Relaxed structures: Fm-3m GeTe(111) on P63/mmc Li3P(10-10)

2 cells of GeTe(111) on 1 of Li3P(10-10), with [10-1] along [1-210]; the film is strained by +3.5% and +0.4% in the plane and −1.5% along its normal. The learned potential PET-MAD placed the film on the substrate, for up to three pairs of terminations. DFT then relaxed up to 6 Å on each side of the interface, with the rest of the substrate held and the rest of the film rigid, and the same atoms of each slab alone.

The interface (14 Ge, 42 Li, 14 P and 14 Te atoms), relaxed in r2SCAN+rVV10:
84
Lattice="4.221 0 0 0 7.5338 0 0 0 64" pbc="T T F"
Li 2.117 5.649 7.314
P 0.005 5.648 8.526
Li 0.002 0.558 8.582
Li 4.218 3.203 8.582
P 2.112 1.881 9.585
Li 2.108 4.408 9.717
Li 2.113 6.889 9.721
Li 0.001 1.877 10.893
Li 0.002 5.645 10.941
Li 2.108 0.635 12.126
Li 2.11 3.132 12.125
P 2.112 5.651 12.147
P 0 1.883 13.338
Li 0 4.399 13.338
Li 0 6.902 13.338
Li 2.111 1.883 14.557
Li 2.111 5.65 14.557
Li 0 0.632 15.775
Li 0 3.135 15.775
P 0 5.65 15.775
P 2.111 1.883 16.994
Li 2.111 4.399 16.994
Li 2.111 6.902 16.994
Li 0 1.883 18.212
Li 0 5.65 18.212
Li 2.111 0.632 19.431
Li 2.111 3.135 19.431
P 2.111 5.65 19.431
P 0 1.883 20.649
Li 0 4.399 20.649
Li 0 6.902 20.649
Li 2.111 1.883 21.868
Li 2.111 5.65 21.868
Li 0 0.632 23.087
Li 0 3.135 23.087
P 0 5.65 23.087
P 2.111 1.883 24.305
Li 2.111 4.399 24.305
Li 2.111 6.902 24.305
Li 0 1.883 25.523
Li 0 5.65 25.523
Li 2.111 0.632 26.742
Li 2.111 3.135 26.742
P 2.111 5.65 26.742
Li 4.221 6.861 27.856
P 4.22 1.827 27.967
Li 0 4.366 28.102
Li 2.11 6.034 29.149
Li 2.109 1.894 29.158
Li 4.219 0.506 30.4
P 4.22 5.576 30.394
Li 4.22 2.971 30.625
Li 2.11 4.32 30.858
P 2.108 1.762 31.592
Li 2.107 6.598 31.983
Li 0 0.935 33.211
Ge 2.102 3.591 33.215
Te 2.096 6.805 34.822
Te 4.211 3.06 34.954
Ge 4.211 5.565 36.532
Ge 2.098 1.429 36.557
Te 4.208 0.53 38.25
Te 2.097 4.349 38.269
Ge 4.207 2.989 39.928
Ge 2.097 6.755 39.928
Te 2.097 1.733 41.618
Te 4.207 5.5 41.618
Ge 4.207 0.477 43.308
Ge 2.097 4.244 43.308
Te 4.207 2.989 44.998
Te 2.097 6.755 44.998
Ge 2.097 1.733 46.688
Ge 4.207 5.5 46.688
Te 4.207 0.477 48.378
Te 2.097 4.244 48.378
Ge 4.207 2.989 50.068
Ge 2.097 6.755 50.068
Te 2.099 1.788 51.718
Te 4.209 5.432 51.824
Ge 2.093 4.111 53.263
Ge 4.212 0.381 53.801
Te 2.102 6.789 55.31
Te 4.216 2.868 55.351
Ge 2.1 1.626 56.716

The strained slab of Fm-3m GeTe(111) alone (14 Ge and 14 Te atoms), relaxed in r2SCAN+rVV10:
28
Lattice="4.221 0 0 0 7.5338 0 0 0 38.4" pbc="T T F"
Ge 2.094 4.287 7.669
Te 4.205 3.011 9.002
Te 2.093 6.654 8.989
Ge 4.204 5.522 10.523
Ge 2.089 1.792 10.986
Te 4.202 0.44 12.431
Te 2.091 4.157 12.465
Ge 4.201 2.934 14.132
Ge 2.09 6.701 14.132
Te 2.09 1.679 15.822
Te 4.201 5.445 15.822
Ge 4.201 0.423 17.512
Ge 2.09 4.19 17.512
Te 4.201 2.934 19.202
Te 2.09 6.701 19.202
Ge 2.09 1.679 20.892
Ge 4.201 5.445 20.892
Te 4.201 0.423 22.581
Te 2.09 4.19 22.581
Ge 4.201 2.934 24.271
Ge 2.09 6.701 24.271
Te 2.092 1.734 25.922
Te 4.203 5.378 26.028
Ge 2.087 4.056 27.467
Ge 4.205 0.326 28.005
Te 2.095 6.734 29.514
Te 4.209 2.814 29.554
Ge 2.094 1.571 30.92
